Computed properties of Y2Co3RuSi4 (P-4m2)

Y2Co3RuSi4 was derived from La2Co3RuGe4 (P-4m2; itself a constructed crystal) by replacing La by Y, then replacing Ge by Si.

We optimised the atoms and lattice with plane-wave PBEsol, keeping the symmetry. We then ran the hybrid HSE06 on the result. For comparison we relaxed it with the machine-learned potential PET-OMat-S and r2SCAN.

Computing times, on virtual CPUs of a shared AMD EPYC server
Method | k-points | One run
PBEsol | 7×7×3 | 56 s on 1 CPU
r2SCAN | 7×7×3 | 65 s on 1 CPU
HSE06 | 7×7×3 | 2.4 min on 6 CPUs
PET-OMat-S | n/a | under 1 s on 1 CPU
One run is the wall time to compute the 10-atom cell from scratch, at fixed geometry with those k-points, plus any analysis of its bands, orbitals and charges, which differs between methods.

HSE06 tends to make a metal's bands too wide and its moments too large, so a GGA is often nearer to measurement. The density of states is a broadened average over interpolated bands, and can be 20% or more from the value at the Fermi level itself. The spins were started parallel, and another order may lie lower.

data_Y2Co3RuSi4
_symmetry_space_group_name_H-M 'P-4m2'
_symmetry_Int_Tables_number 115
_cell_length_a 3.915
_cell_length_b 3.915
_cell_length_c 9.645
_cell_angle_alpha 90
_cell_angle_beta 90
_cell_angle_gamma 90
loop_
_atom_site_label
_atom_site_fract_x
_atom_site_fract_y
_atom_site_fract_z
Co1 0 0 0
Co2 0.5 0.5 0
Co3 0.5 0.5 0.5
Si1 0.5 0 0.3753
Si2 0.5 0 0.1175
Ru1 0 0 0.5
Y1 0 0.5 0.2455

Formation energy (eV/atom): PBEsol gives −0.899, PET-OMat-S gives −0.837
Spin moment per atom (μB): PBEsol gives 0.02, HSE06 gives 0.08, r2SCAN gives 0.08
Volume per atom (Å³): PBEsol gives 14.78, PET-OMat-S gives 15.24
Bulk modulus (GPa): PET-OMat-S gives 143
Density of states within 0.4 eV of E_F (states/eV per atom): PBEsol gives 0.60, HSE06 gives 0.36, r2SCAN gives 0.49

It has no band gap in PBEsol. It has none in HSE06 either.

At 0 K, PET-OMat-S finds no imaginary vibration in a supercell of 40 atoms.